Relaxed point defects in Cs2MgSe2 (Ibam)

Each is one defect in a periodic cell, named by the atoms that it adds and removes. Nearby atoms may have rearranged, and its site needn't be the most stable one. Unless it was free, the lattice is the bulk crystal's, which may come from another functional.

One Se vacancy (Cs20Mg10Se19, charge +2), relaxed in r2SCAN+rVV10:
49
Lattice="-3.7887 7.1637 10.1136 3.7887 7.1637 -10.1136 -11.3661 7.1637 -3.3712" pbc="T T T"
Mg -7.817 14.036 -11.521
Se -6.091 12.979 -10.13
Mg -7.543 14.358 -8.399
Cs -8.684 9.359 -6.867
Se 2.486 8.632 -6.792
Cs -4.97 12.187 -6.788
Se -8.962 12.942 -6.784
Se -5.161 8.582 -6.747
Cs -1.232 9.306 -6.736
Se -6.174 15.733 -6.734
Mg -3.809 7.153 -5.059
Mg -7.562 14.321 -5.08
Cs -2.716 12.116 -3.483
Se -5.211 5.781 -3.356
Se -2.434 8.567 -3.36
Cs 1.187 9.326 -3.393
Cs -6.209 9.356 -3.361
Cs -10.212 12.317 -3.394
Se -6.204 12.913 -3.396
Se -8.983 15.688 -3.404
Cs -4.987 16.486 -3.385
Cs -8.723 19.185 -3.366
Cs -1.254 5.096 -3.343
Mg -3.808 7.15 -1.663
Mg -7.568 14.32 -1.704
Cs -2.731 2.156 0.008
Cs -6.314 5.009 0.04
Se -2.425 5.743 0.016
Se -5.163 8.575 0.027
Cs -1.228 9.296 -0.007
Cs -12.536 12.236 0.009
Cs -5.015 12.184 0.005
Se -8.951 12.911 -0.036
Se -1.299 12.976 -0.004
Se -6.223 15.734 -0.019
Cs -10.107 16.476 -0.044
Cs -8.703 9.352 0.132
Mg -3.786 7.167 1.701
Mg -7.594 14.328 1.672
Se -5.133 5.777 3.436
Se -2.366 8.582 3.355
Cs -6.358 9.299 3.419
Cs -10.097 12.17 3.358
Se -6.238 12.909 3.368
Se -13.651 12.989 3.398
Cs -2.767 12.106 3.483
Mg -3.726 7.206 5.034
Se -5.049 8.658 6.807
Mg -4.006 6.887 8.163

One Se vacancy (Cs20Mg10Se19, charge +1, atomic moments summing to 0.2 μB), relaxed in r2SCAN+rVV10:
49
Lattice="-3.7887 7.1637 10.1136 3.7887 7.1637 -10.1136 -11.3661 7.1637 -3.3712" pbc="T T T"
Mg -7.644 14.24 -11.763
Se -6.147 12.962 -10.16
Mg -7.568 14.335 -8.448
Se 2.448 8.593 -6.8
Cs -8.732 9.333 -6.807
Cs -4.968 12.191 -6.773
Se -8.961 12.93 -6.778
Se -6.192 15.726 -6.759
Se -5.165 8.571 -6.749
Cs -1.225 9.304 -6.737
Mg -3.8 7.157 -5.058
Mg -7.57 14.318 -5.083
Cs -1.23 5.059 -3.377
Se -5.191 5.767 -3.362
Se -2.431 8.575 -3.366
Cs -6.271 9.335 -3.365
Cs 1.19 9.321 -3.392
Cs -10.198 12.222 -3.39
Cs -2.622 12.176 -3.398
Se -6.195 12.92 -3.393
Se -8.985 15.684 -3.398
Cs -4.987 16.477 -3.387
Cs -8.732 19.234 -3.364
Mg -3.796 7.154 -1.673
Mg -7.576 14.316 -1.702
Cs -2.704 2.14 0.003
Cs -6.344 5.012 0.03
Se -2.418 5.748 0.012
Se -5.165 8.558 0.023
Cs -1.215 9.292 -0.001
Cs -12.562 12.205 0.028
Cs -5.023 12.175 0.004
Se -8.963 12.911 -0.027
Se -1.386 12.923 -0.001
Se -6.227 15.735 -0.016
Cs -10.135 16.481 -0.031
Cs -8.737 9.321 0.066
Mg -3.781 7.161 1.709
Mg -7.592 14.321 1.672
Se -5.14 5.766 3.425
Se -2.388 8.568 3.385
Cs -6.36 9.297 3.412
Cs -10.131 12.173 3.362
Cs -2.66 12.162 3.396
Se -6.226 12.916 3.368
Se -13.712 12.967 3.431
Mg -3.755 7.18 5.085
Se -5.097 8.615 6.812
Mg -3.837 7.088 8.408

One Mg vacancy (Cs20Mg9Se20, charge -2), relaxed in r2SCAN+rVV10:
49
Lattice="-3.7887 7.1637 10.1136 3.7887 7.1637 -10.1136 -11.3661 7.1637 -3.3712" pbc="T T T"
Se -6.175 12.76 -9.748
Mg -7.576 14.362 -8.289
Cs -8.759 9.443 -6.935
Se -5.154 8.519 -6.735
Cs -1.148 9.289 -6.694
Cs -4.967 12.175 -6.597
Se -9.021 13.027 -6.591
Se -6.122 15.719 -6.59
Se 2.384 8.768 -6.383
Mg -3.79 7.109 -5.056
Mg -7.573 14.384 -4.949
Se -9.963 8.769 -3.732
Cs -2.612 12.172 -3.519
Cs -1.124 4.963 -3.412
Se -5.246 5.743 -3.404
Se -2.424 8.517 -3.377
Cs -6.431 9.288 -3.419
Cs -10.168 12.246 -3.32
Se -6.224 12.916 -3.29
Cs 1.181 9.442 -3.176
Se -8.89 15.823 -3.227
Cs -4.942 16.491 -3.225
Cs -9.163 19.626 -3.099
Mg -3.833 7.098 -1.73
Mg -7.554 14.316 -1.59
Se -1.403 12.759 -0.362
Cs -9.154 9.075 -0.262
Se -2.442 5.69 -0.057
Se -5.263 8.485 -0.083
Cs -12.568 12.248 -0.051
Cs -6.417 4.917 -0.014
Cs -1.202 9.245 -0.048
Cs -4.95 12.081 0.016
Cs -10.162 16.41 0.049
Se -8.926 12.854 0.058
Se -6.103 15.646 0.086
Cs -2.213 1.909 0.264
Mg -3.813 7.152 1.592
Mg -7.536 14.262 1.732
Cs -2.204 12.463 3.098
Se -2.477 8.66 3.229
Cs -6.426 9.327 3.225
Se -13.712 13.03 3.22
Se -5.147 5.752 3.29
Cs -10.244 12.127 3.412
Se -6.124 12.904 3.405
Mg -3.796 7.219 4.948
Se -5.244 8.555 6.591
Mg -3.791 7.198 8.29

One interstitial Se atom (Cs20Mg10Se21, charge -2), relaxed in r2SCAN+rVV10:
51
Lattice="-3.7887 7.1637 10.1136 3.7887 7.1637 -10.1136 -11.3661 7.1637 -3.3712" pbc="T T T"
Mg -7.765 14.237 -12.007
Se -6.47 12.979 -10.165
Mg -8.193 14.486 -8.749
Se -7.862 16.651 -7.615
Se 1.731 8.155 -7.317
Cs -5.535 11.971 -6.793
Se -9.015 13.041 -6.815
Se -5.27 8.469 -6.718
Cs -1.424 9.321 -6.698
Cs -8.737 9.47 -6.698
Se -4.943 15.127 -6.159
Mg -7.479 14.94 -5.6
Mg -3.885 7.173 -4.995
Cs -2.96 12.697 -3.745
Cs -10.008 12.279 -3.46
Se -8.837 15.86 -3.461
Cs -1.137 5.201 -3.414
Cs -8.728 19.43 -3.365
Se -10.071 8.639 -3.297
Se -2.678 8.722 -3.343
Se -6.403 12.752 -3.287
Se -5.175 5.739 -3.237
Cs -6.468 9.249 -3.211
Cs -4.947 16.514 -3.182
Cs 0.542 10.013 -3.062
Mg -7.605 14.332 -1.743
Mg -3.793 7.165 -1.628
Se -1.286 12.751 -0.376
Cs -2.612 2.228 -0.25
Se -2.283 5.766 -0.069
Cs -4.994 12.227 -0.067
Cs -12.49 11.787 0.016
Se -8.97 12.925 -0.001
Se -6.303 15.787 0.032
Cs -10.063 16.486 -0.037
Se -5.071 8.529 0.131
Cs -1.174 9.24 0.056
Cs -6.541 5.165 0.244
Cs -8.795 9.177 0.424
Mg -3.595 7.058 1.72
Mg -7.634 14.304 1.693
Cs -2.678 11.953 3.2
Se -2.146 8.461 3.332
Se -4.843 5.642 3.429
Cs -5.88 9.453 3.404
Se -6.22 12.982 3.421
Se -13.366 13.216 3.41
Cs -9.874 12.029 3.517
Mg -3.516 7.145 5.063
Se -4.908 8.704 6.657
Mg -3.652 7.223 8.344

One interstitial Se atom (Cs20Mg10Se21, charge -1, atomic moments summing to 0.6 μB), loosely relaxed in r2SCAN+rVV10:
51
Lattice="-3.7887 7.1637 10.1136 3.7887 7.1637 -10.1136 -11.3661 7.1637 -3.3712" pbc="T T T"
Mg -7.72 14.283 -11.916
Se -6.352 12.961 -10.16
Mg -7.966 14.364 -8.665
Se -7.495 16.589 -7.651
Se 1.874 8.258 -7.09
Se -5.25 8.564 -6.753
Cs -5.108 12.086 -6.825
Cs -8.794 9.344 -6.736
Cs -1.383 9.387 -6.748
Se -8.932 12.977 -6.75
Se -5.264 15.432 -6.289
Mg -7.456 14.558 -5.22
Mg -3.862 7.233 -5.031
Cs -2.747 12.412 -3.517
Cs -1.161 5.151 -3.401
Se -2.628 8.731 -3.359
Cs -10.075 12.237 -3.4
Se -6.301 12.921 -3.372
Se -8.921 15.815 -3.434
Cs -8.777 19.377 -3.417
Se -5.199 5.815 -3.306
Se -10.049 8.593 -3.344
Cs -6.437 9.346 -3.314
Cs 0.799 9.407 -3.235
Cs -4.868 16.579 -3.171
Mg -3.807 7.202 -1.658
Mg -7.601 14.383 -1.728
Se -1.409 12.852 -0.186
Cs -2.618 2.178 -0.114
Se -2.356 5.765 -0.059
Cs -6.468 5.13 0.04
Cs -1.235 9.305 0.042
Cs -5.052 12.249 -0.045
Se -8.941 12.936 -0.022
Se -6.278 15.816 0.007
Cs -10.141 16.478 -0.043
Se -5.095 8.598 0.067
Cs -8.72 9.228 0.139
Cs -12.519 11.889 0.079
Mg -3.7 7.098 1.693
Mg -7.622 14.363 1.672
Cs -2.681 12.019 3.252
Se -5.11 5.76 3.364
Se -2.26 8.453 3.358
Cs -5.954 9.495 3.379
Se -13.696 12.957 3.38
Se -6.214 13.04 3.4
Cs -9.983 12.278 3.493
Mg -3.695 7.124 5.047
Se -5.027 8.661 6.695
Mg -3.757 7.175 8.38

One interstitial Cs atom (Cs21Mg10Se20, charge +1), relaxed in r2SCAN+rVV10:
51
Lattice="-3.7887 7.1637 10.1136 3.7887 7.1637 -10.1136 -11.3661 7.1637 -3.3712" pbc="T T T"
Mg -7.638 14.305 -11.809
Se -6.135 13.059 -10.132
Mg -7.612 14.321 -8.433
Se -5.066 8.636 -6.758
Se -6.142 15.606 -6.758
Se 2.28 8.431 -6.741
Cs -1.265 9.28 -6.722
Cs -4.988 12.203 -6.749
Se -9.087 13.059 -6.732
Cs -9.33 9.699 -6.56
Mg -7.583 14.309 -5.06
Mg -3.783 7.189 -5.04
Se -5.166 5.767 -3.374
Se -10.124 8.611 -3.374
Se -2.409 8.568 -3.355
Cs -6.462 9.275 -3.43
Cs -2.656 12.134 -3.368
Se -6.243 12.863 -3.39
Se -8.887 15.774 -3.381
Cs -5.01 16.43 -3.364
Cs -8.766 19.447 -3.442
Cs -1.312 5.025 -3.348
Cs 1.158 9.295 -3.337
Cs -10.241 12.284 -3.309
Mg -3.823 7.209 -1.691
Mg -7.55 14.292 -1.708
Cs -9.694 16.856 -0.192
Cs -2.635 2.096 -0.023
Cs -6.333 5.02 -0.032
Se -2.477 5.76 -0.014
Se -5.229 8.569 -0.022
Cs -8.797 9.299 -0.045
Cs -1.181 9.272 0.045
Cs -4.989 12.137 -0.013
Se -8.908 12.88 -0.001
Se -1.405 12.86 0.008
Se -6.164 15.69 -0.02
Mg -3.852 7.182 1.656
Mg -7.52 14.307 1.678
Cs -11.399 14.382 1.691
Cs -1.63 4.653 3.191
Se -5.211 5.737 3.338
Cs -6.375 9.277 3.344
Se -2.57 8.627 3.374
Cs -2.655 12.195 3.365
Se -13.887 12.875 3.362
Se -6.217 12.902 3.393
Cs -9.779 11.805 3.542
Mg -3.906 7.134 5.052
Se -5.266 8.522 6.75
Mg -3.879 7.121 8.44

One interstitial Mg atom (Cs20Mg11Se20, charge +2), relaxed in r2SCAN+rVV10:
51
Lattice="-3.7887 7.1637 10.1136 3.7887 7.1637 -10.1136 -11.3661 7.1637 -3.3712" pbc="T T T"
Mg -7.534 14.302 -11.819
Se -6.013 13.144 -10.094
Mg -7.573 14.327 -8.431
Se -5.74 8.343 -6.868
Se 2.253 8.311 -6.79
Cs -1.232 9.186 -6.798
Se -9.137 13.147 -6.768
Cs -5.018 12.021 -6.714
Se -6.032 15.474 -6.703
Cs -9.024 9.783 -6.466
Mg -3.988 7.136 -5.088
Mg -7.613 14.302 -5.045
Cs -1.326 5.071 -3.477
Se -2.616 8.683 -3.535
Cs 1.169 9.449 -3.432
Cs -10.27 12.298 -3.417
Cs -2.694 12.307 -3.408
Se -8.9 15.849 -3.444
Se -5.159 5.743 -3.283
Se -10.037 8.685 -3.306
Cs -6.448 9.245 -3.257
Cs -5.016 16.387 -3.279
Cs -8.67 19.464 -3.333
Se -6.43 12.823 -3.241
Mg -3.785 7.252 -1.689
Mg -7.773 14.368 -1.669
Cs -9.913 16.949 -0.283
Cs -2.558 2.06 -0.1
Se -2.411 5.742 -0.097
Cs -1.124 9.246 -0.123
Se -1.144 12.825 -0.138
Cs -4.877 12.306 0.03
Cs -6.247 5.07 0.1
Cs -8.74 9.451 0.056
Se -9.544 13.154 0.111
Se -6.386 15.689 0.05
Se -4.955 8.683 0.156
Mg -3.582 7.135 1.708
Mg -11.364 14.331 1.683
Mg -7.817 14.306 1.676
Cs -1.439 4.527 3.082
Cs -2.553 12.019 3.334
Se -6.425 12.903 3.309
Se -13.181 13.153 3.252
Se -4.936 5.741 3.426
Cs -6.342 9.186 3.42
Se -1.833 8.344 3.49
Cs -9.923 11.685 3.651
Mg -3.543 7.142 5.059
Se -4.973 8.527 6.685
Mg -3.587 7.205 8.404

One interstitial Mg atom (Cs20Mg11Se20, charge +1, atomic moments summing to 0.3 μB), loosely relaxed in r2SCAN+rVV10:
51
Lattice="-3.7887 7.1637 10.1136 3.7887 7.1637 -10.1136 -11.3661 7.1637 -3.3712" pbc="T T T"
Mg -7.561 14.307 -11.8
Se -6.038 13.111 -10.099
Mg -7.574 14.322 -8.432
Se -5.609 8.382 -6.832
Se 2.266 8.351 -6.761
Cs -1.227 9.202 -6.785
Se -9.112 13.113 -6.764
Cs -4.995 12.04 -6.733
Se -6.045 15.515 -6.733
Cs -9.01 9.701 -6.488
Mg -3.947 7.17 -5.091
Mg -7.585 14.308 -5.065
Cs -1.317 5.068 -3.455
Se -2.533 8.647 -3.489
Cs 1.197 9.452 -3.417
Cs -10.252 12.301 -3.404
Cs -2.65 12.271 -3.396
Se -8.876 15.833 -3.447
Se -5.149 5.755 -3.296
Se -10.06 8.67 -3.304
Cs -6.446 9.258 -3.293
Se -6.326 12.845 -3.319
Cs -5.002 16.405 -3.303
Cs -8.686 19.468 -3.347
Mg -3.783 7.246 -1.689
Mg -7.696 14.329 -1.689
Cs -9.928 16.865 -0.262
Cs -2.569 2.08 -0.076
Se -2.419 5.753 -0.08
Cs -1.124 9.257 -0.085
Se -1.248 12.85 -0.062
Cs -8.768 9.452 0.039
Cs -4.922 12.273 0.018
Se -9.376 13.115 0.021
Se -6.326 15.704 0.037
Cs -6.256 5.066 0.076
Se -5.036 8.649 0.11
Mg -3.623 7.171 1.712
Mg -11.364 14.28 1.683
Mg -7.766 14.304 1.663
Cs -1.409 4.602 3.112
Se -6.372 12.906 3.318
Se -13.352 13.113 3.342
Se -4.989 5.744 3.416
Cs -6.347 9.204 3.406
Cs -2.576 12.037 3.353
Se -1.964 8.383 3.455
Cs -9.954 11.761 3.625
Mg -3.595 7.14 5.073
Se -5.035 8.54 6.698
Mg -3.664 7.166 8.423

Se in place of one Cs atom (Cs19Mg10Se21, charge +1), loosely relaxed in r2SCAN+rVV10:
50
Lattice="-3.7887 7.1637 10.1136 3.7887 7.1637 -10.1136 -11.3661 7.1637 -3.3712" pbc="T T T"
Mg -7.591 14.251 -11.746
Se -6.333 12.79 -9.981
Mg -7.597 14.37 -8.372
Cs -1.157 9.225 -6.931
Se -5.258 8.499 -6.714
Se 2.451 8.576 -6.704
Cs -4.851 12.086 -6.727
Cs -8.858 9.354 -6.584
Se -9.12 12.935 -6.631
Se -6.233 15.64 -6.598
Mg -3.793 7.162 -5.076
Mg -7.526 14.123 -5.016
Se -10.788 13.644 -4.409
Cs -1.3 4.885 -3.567
Se -2.425 8.651 -3.488
Cs 1.122 9.315 -3.457
Cs -2.535 12.208 -3.415
Se -9.338 15.308 -3.364
Se -5.008 5.655 -3.289
Se -9.909 8.371 -3.305
Cs -6.402 9.292 -3.343
Se -6.144 12.873 -3.337
Cs -8.716 19.257 -3.33
Cs -4.832 16.302 -3.244
Mg -3.663 7.246 -1.763
Mg -7.715 13.977 -1.639
Se -6.499 15.762 -0.169
Se -1.918 6.08 -0.083
Cs -1.329 9.609 -0.056
Cs -12.393 12.191 -0.081
Cs -2.103 2.45 -0.008
Cs -6.438 5.083 -0.013
Se -5.069 8.514 -0.017
Cs -8.794 9.225 -0.037
Cs -5.017 12.176 0.036
Se -1.519 13.06 0.014
Se -8.934 12.717 0.148
Cs -10.24 16.342 0.095
Mg -3.655 7.264 1.704
Mg -7.65 14.311 1.684
Se -4.965 5.682 3.249
Cs -6.362 9.273 3.345
Se -6.196 12.949 3.331
Se -2.381 8.632 3.413
Cs -2.62 12.211 3.382
Se -13.73 12.853 3.399
Cs -10.141 12.101 3.457
Mg -3.682 7.098 5.042
Se -5.087 8.494 6.712
Mg -3.75 7.084 8.446

Se in place of one Cs atom (Cs19Mg10Se21, charge -1), relaxed in r2SCAN+rVV10:
50
Lattice="-3.7887 7.1637 10.1136 3.7887 7.1637 -10.1136 -11.3661 7.1637 -3.3712" pbc="T T T"
Mg -7.676 14.174 -11.743
Se -6.188 12.908 -10.122
Mg -7.526 14.386 -8.448
Se 2.424 8.564 -6.802
Cs -5.037 12.266 -6.752
Se -8.859 12.957 -6.812
Se -5.125 8.675 -6.701
Cs -8.89 9.403 -6.668
Cs -1.146 9.423 -6.74
Se -6.239 15.832 -6.74
Mg -3.783 7.234 -5
Mg -7.609 14.307 -5.014
Se -5.335 5.93 -3.4
Se -9.919 8.241 -3.404
Cs 1.248 9.281 -3.401
Cs -6.516 9.558 -3.397
Se -10.181 10.607 -3.418
Cs -2.611 12.135 -3.428
Se -6.032 13.093 -3.362
Cs -8.774 19.248 -3.4
Se -2.385 8.588 -3.308
Se -8.939 15.745 -3.339
Cs -4.975 16.594 -3.341
Cs -0.963 5.091 -2.964
Mg -3.942 7.282 -1.695
Mg -7.571 14.318 -1.682
Cs -12.235 12.223 -0.514
Cs -2.398 2.247 -0.05
Cs -8.897 9.441 -0.122
Cs -6.4 5.055 -0.009
Se -2.693 5.79 -0.027
Se -5.283 8.709 0.016
Cs -1.142 9.146 0.008
Cs -4.968 12.287 0.04
Se -1.349 12.801 -0.027
Se -6.126 15.794 0.012
Se -8.808 12.984 0.125
Cs -10.142 16.456 0.06
Mg -3.91 7.245 1.679
Mg -7.479 14.431 1.76
Se -2.381 8.539 3.337
Cs -10.185 12.303 3.327
Se -13.774 12.846 3.285
Se -5.297 5.865 3.366
Cs -6.453 9.406 3.408
Cs -2.639 12.136 3.458
Se -6.131 13.015 3.478
Mg -3.756 7.126 4.993
Se -5.116 8.557 6.72
Mg -3.87 6.988 8.295

Se in place of one Cs atom (Cs19Mg10Se21, charge -2, atomic moments summing to 0.6 μB), relaxed in r2SCAN+rVV10:
50
Lattice="-3.7887 7.1637 10.1136 3.7887 7.1637 -10.1136 -11.3661 7.1637 -3.3712" pbc="T T T"
Mg -7.613 14.116 -11.82
Se -6.172 12.863 -10.115
Mg -7.485 14.389 -8.479
Se -8.81 12.95 -6.862
Se 2.455 8.527 -6.831
Cs -1.097 9.438 -6.773
Se -5.114 8.691 -6.668
Cs -5.047 12.265 -6.743
Se -6.249 15.839 -6.722
Cs -8.999 9.43 -6.561
Mg -3.756 7.238 -4.985
Mg -7.636 14.264 -5
Se -5.324 5.931 -3.412
Se -9.911 8.113 -3.427
Cs 1.275 9.246 -3.424
Cs -6.624 9.574 -3.406
Se -10.136 11.064 -3.423
Cs -2.608 12.118 -3.42
Se -6.021 13.093 -3.35
Cs -8.729 19.19 -3.407
Se -2.352 8.578 -3.294
Se -8.973 15.698 -3.332
Cs -4.961 16.573 -3.304
Cs -0.868 5.105 -2.828
Mg -3.969 7.308 -1.706
Mg -7.609 14.278 -1.677
Cs -12.177 12.25 -0.625
Cs -8.987 9.474 -0.252
Cs -2.184 2.298 -0.061
Cs -6.411 5.056 -0.022
Se -2.791 5.795 -0.023
Se -5.331 8.728 0.001
Cs -1.141 9.119 0.016
Cs -4.992 12.29 0.049
Se -1.42 12.731 -0.027
Se -6.149 15.802 0.007
Cs -10.17 16.44 0.098
Se -8.798 12.992 0.191
Mg -3.956 7.268 1.681
Mg -7.466 14.456 1.788
Se -13.804 12.779 3.245
Se -2.404 8.54 3.335
Cs -10.215 12.324 3.335
Se -5.339 5.875 3.358
Cs -6.479 9.421 3.412
Cs -2.626 12.147 3.449
Se -6.105 13.034 3.486
Mg -3.761 7.103 4.991
Se -5.119 8.501 6.725
Mg -3.823 6.926 8.348

Se in place of one Mg atom (Cs20Mg9Se21, charge +2), loosely relaxed in r2SCAN+rVV10:
50
Lattice="-3.7887 7.1637 10.1136 3.7887 7.1637 -10.1136 -11.3661 7.1637 -3.3712" pbc="T T T"
Se -7.58 14.301 -11.803
Se -6.268 12.908 -10.138
Mg -7.599 14.31 -8.326
Se 2.44 8.532 -6.766
Se -5.144 8.579 -6.76
Cs -8.717 9.298 -6.797
Se -8.978 12.897 -6.76
Se -6.203 15.718 -6.779
Cs -1.265 9.32 -6.742
Cs -4.954 12.167 -6.715
Mg -3.788 7.157 -5.059
Mg -7.577 14.314 -5.062
Cs -1.255 5.02 -3.351
Se -5.167 5.755 -3.372
Se -10.017 8.525 -3.351
Se -2.432 8.578 -3.358
Cs -6.31 9.318 -3.376
Cs -10.183 12.225 -3.384
Cs -2.624 12.166 -3.405
Se -6.192 12.916 -3.402
Se -8.961 15.711 -3.389
Cs -4.993 16.468 -3.411
Cs -8.674 19.261 -3.432
Cs 1.14 9.298 -3.324
Mg -3.805 7.159 -1.679
Mg -7.553 14.321 -1.707
Cs -2.652 2.191 -0.051
Cs -6.321 4.984 -0.001
Se -2.427 5.751 0.018
Se -5.184 8.553 0.016
Cs -1.211 9.22 0.025
Cs -8.713 9.358 0.046
Cs -5.044 12.148 -0.006
Cs -12.549 12.228 0.006
Se -8.938 12.917 -0.024
Se -1.308 12.902 0.014
Se -6.18 15.715 -0.023
Cs -10.153 16.385 -0.031
Mg -3.814 7.156 1.701
Mg -7.562 14.325 1.674
Cs -10.11 12.183 3.345
Se -5.174 5.754 3.398
Se -2.405 8.546 3.382
Cs -6.373 9.303 3.405
Cs -2.691 12.1 3.424
Se -13.751 12.898 3.382
Se -6.201 12.919 3.366
Mg -3.789 7.15 5.057
Se -5.162 8.556 6.773
Mg -3.768 7.142 8.318

Se in place of one Mg atom (Cs20Mg9Se21, charge -2), loosely relaxed in r2SCAN+rVV10:
50
Lattice="-3.7887 7.1637 10.1136 3.7887 7.1637 -10.1136 -11.3661 7.1637 -3.3712" pbc="T T T"
Cs -2.688 12.011 -10.167
Cs 1.725 8.762 -9.699
Se -6.333 12.647 -9.426
Mg -7.71 14.433 -8.128
Cs -8.679 9.629 -7.049
Se -5.119 8.605 -6.775
Cs -1.162 9.345 -6.668
Cs -4.907 12.229 -6.53
Se -6.117 15.72 -6.546
Cs 1.148 5.279 -6.45
Se -9.198 13.185 -6.427
Se 2.335 8.852 -6.234
Mg -3.788 7.196 -5.059
Mg -7.575 14.435 -4.878
Se -9.915 8.85 -3.886
Cs -2.67 12.225 -3.591
Cs -6.414 9.343 -3.452
Se -5.171 5.755 -3.426
Cs -1.276 4.943 -3.272
Se -2.455 8.602 -3.343
Se -6.209 12.923 -3.272
Cs -10.179 12.287 -3.244
Se -8.775 15.924 -3.164
Cs -4.898 16.513 -3.199
Cs 1.102 9.63 -3.072
Mg -3.854 7.163 -1.716
Se -11.369 19.753 -1.687
Mg -7.484 14.354 -1.562
Se -1.241 12.642 -0.696
Cs -9.301 8.766 -0.42
Se -5.416 8.44 -0.11
Cs -12.553 12.288 -0.135
Cs -10.257 16.439 -0.063
Se -2.496 5.715 -0.048
Cs -4.887 12.013 0.046
Se -8.871 12.881 0.041
Cs -1.107 9.269 0.06
Se -5.947 15.6 0.104
Mg -3.882 7.189 1.555
Mg -7.513 14.328 1.71
Se -13.532 13.184 3.048
Se -2.59 8.758 3.158
Cs -6.469 9.347 3.193
Se -5.158 5.76 3.267
Cs -10.092 12.107 3.268
Se -6.199 12.917 3.419
Mg -3.79 7.27 4.872
Cs -12.513 12.443 6.446
Se -5.25 8.555 6.538
Mg -3.657 7.267 8.119

Se in place of one Mg atom (Cs20Mg9Se21, charge +1, atomic moments summing to 0.6 μB), loosely relaxed in r2SCAN+rVV10:
50
Lattice="-3.7887 7.1637 10.1136 3.7887 7.1637 -10.1136 -11.3661 7.1637 -3.3712" pbc="T T T"
Se -7.481 14.036 -11.867
Se -6.478 12.714 -9.999
Se -8.891 15.881 -9.964
Mg -7.677 14.378 -8.293
Cs -8.729 9.401 -6.852
Se -5.142 8.58 -6.774
Cs -1.169 9.291 -6.708
Cs -4.969 12.181 -6.714
Se -9.066 12.996 -6.674
Se -6.149 15.676 -6.729
Mg -3.788 7.177 -5.059
Mg -7.57 14.336 -5.022
Se -10.076 8.734 -3.531
Se -5.172 5.751 -3.398
Cs -6.406 9.292 -3.409
Cs -2.619 12.178 -3.414
Se -6.196 12.891 -3.38
Cs -4.97 16.473 -3.361
Cs -8.699 19.399 -3.41
Cs -1.27 4.974 -3.34
Se -2.439 8.579 -3.341
Cs 1.153 9.396 -3.277
Cs -10.193 12.295 -3.343
Se -8.88 15.786 -3.324
Mg -3.842 7.156 -1.691
Mg -7.508 14.321 -1.674
Se -1.12 12.736 -0.094
Cs -6.333 4.897 -0.006
Se -2.473 5.731 0.001
Se -5.302 8.482 -0.018
Cs -1.165 9.12 0.01
Cs -8.891 9.294 -0.048
Cs -5.045 12.06 0.005
Cs -12.545 12.286 -0.03
Se -8.896 12.901 -0.004
Se -6.064 15.645 0.013
Cs -10.2 16.289 -0.014
Cs -2.473 2.113 0.068
Mg -3.859 7.155 1.669
Mg -7.525 14.324 1.689
Se -2.491 8.627 3.32
Cs -10.095 12.139 3.333
Se -13.671 12.991 3.303
Se -5.173 5.729 3.379
Cs -6.394 9.31 3.36
Cs -2.656 12.263 3.395
Se -6.196 12.913 3.393
Mg -3.796 7.172 5.016
Se -5.222 8.51 6.726
Mg -3.696 7.211 8.276

Se in place of one Mg atom (Cs20Mg9Se21, charge -1, atomic moments summing to 0.6 μB), loosely relaxed in r2SCAN+rVV10:
50
Lattice="-3.7887 7.1637 10.1136 3.7887 7.1637 -10.1136 -11.3661 7.1637 -3.3712" pbc="T T T"
Se -7.366 13.137 -11.922
Se -6.228 12.823 -9.655
Mg -7.708 14.466 -8.207
Cs -8.756 9.455 -6.903
Se -5.162 8.574 -6.765
Cs 1.211 5.328 -6.728
Cs -1.189 9.36 -6.692
Cs -4.956 12.203 -6.608
Se -9.097 13.045 -6.565
Se -6.127 15.71 -6.582
Se 2.314 8.854 -6.297
Mg -3.781 7.182 -5.069
Mg -7.595 14.376 -4.944
Se -9.924 8.611 -3.657
Cs -2.687 12.209 -3.557
Cs -1.241 4.973 -3.351
Se -5.106 5.714 -3.415
Se -2.462 8.6 -3.356
Cs -6.405 9.289 -3.409
Cs -10.17 12.195 -3.308
Se -6.242 12.892 -3.315
Se -8.895 15.807 -3.235
Cs -4.891 16.443 -3.235
Cs 1.078 9.491 -3.133
Mg -3.818 7.149 -1.703
Mg -7.527 14.335 -1.61
Se -1.489 12.745 -0.469
Cs -9.183 9.119 -0.225
Se -5.333 8.46 -0.072
Cs -12.567 12.299 -0.067
Cs -6.378 4.908 -0.037
Se -2.444 5.729 -0.021
Cs -1.165 9.264 0.022
Cs -5.038 12.035 0.017
Se -8.911 12.893 0.024
Cs -10.198 16.456 -0.015
Se -6.053 15.651 0.06
Cs -2.186 1.868 0.338
Mg -3.837 7.19 1.609
Mg -7.532 14.331 1.7
Se -2.516 8.721 3.249
Se -13.647 13.045 3.175
Se -5.17 5.789 3.309
Cs -6.423 9.337 3.268
Cs -10.086 12.104 3.257
Se -6.183 12.93 3.391
Mg -3.79 7.236 4.951
Cs -12.368 12.228 6.423
Se -5.191 8.56 6.652
Mg -3.725 7.156 8.25
